Relaxed point defects in ZnS (F-43m)

Each is one defect in a periodic cell, named by the atoms that it adds and removes. Nearby atoms may have rearranged, and its site needn't be the most stable one. Unless it was free, the lattice is the bulk crystal's, which may come from another functional.

S in place of one Zn atom (S28Zn26, charge +2), loosely relaxed in r2SCAN:
54
Lattice="-8.0844 0 8.0844 0 8.0844 8.0844 -8.0844 8.0844 0" pbc="T T T"
Zn -2.749 2.75 0.134
Zn -5.338 5.342 0.12
S -4.04 4.048 4.006
S -6.751 6.753 4.005
S -9.418 9.419 4.006
Zn -5.308 0.148 5.322
Zn -2.684 2.693 5.322
Zn -7.929 2.784 5.317
Zn -0.149 5.301 5.317
Zn -5.393 5.406 5.324
Zn -2.786 7.927 5.311
Zn -10.77 5.4 5.425
Zn -8.084 8.086 5.374
Zn -5.403 10.764 5.427
S -6.714 4.092 6.738
S -9.423 6.749 6.734
S -4.081 6.718 6.745
S -6.75 9.422 6.74
S -12.08 9.455 6.736
S -9.453 12.089 6.742
Zn -5.299 2.785 8.012
Zn -2.784 5.301 8.03
Zn -8.082 5.426 8.072
Zn -10.747 8.089 8.073
Zn -5.418 8.085 8.076
Zn -8.085 10.756 8.077
S -9.393 4.05 9.436
S -6.727 6.73 9.439
S -12.122 6.774 9.434
S -9.438 9.442 9.438
S -4.046 9.397 9.44
S -6.77 12.129 9.437
S -14.644 9.61 9.476
S -12.134 12.121 9.493
S -9.623 14.634 9.501
Zn -10.785 5.386 10.74
Zn -8.082 8.087 10.722
Zn -5.381 10.792 10.74
Zn -5.404 5.402 10.788
Zn -13.439 8.102 10.81
Zn -16.154 10.812 10.81
Zn -10.766 10.766 10.786
Zn -8.108 13.441 10.812
Zn -10.814 16.147 10.813
S -9.425 6.74 12.089
S -6.736 9.432 12.087
S -12.096 9.448 12.188
S -9.448 12.09 12.193
S -14.807 12.154 12.188
S -12.163 14.807 12.193
S -9.292 9.301 14.861
S -12.126 12.122 14.854
S -14.936 14.953 14.853
S -8.074 8.091 16.075
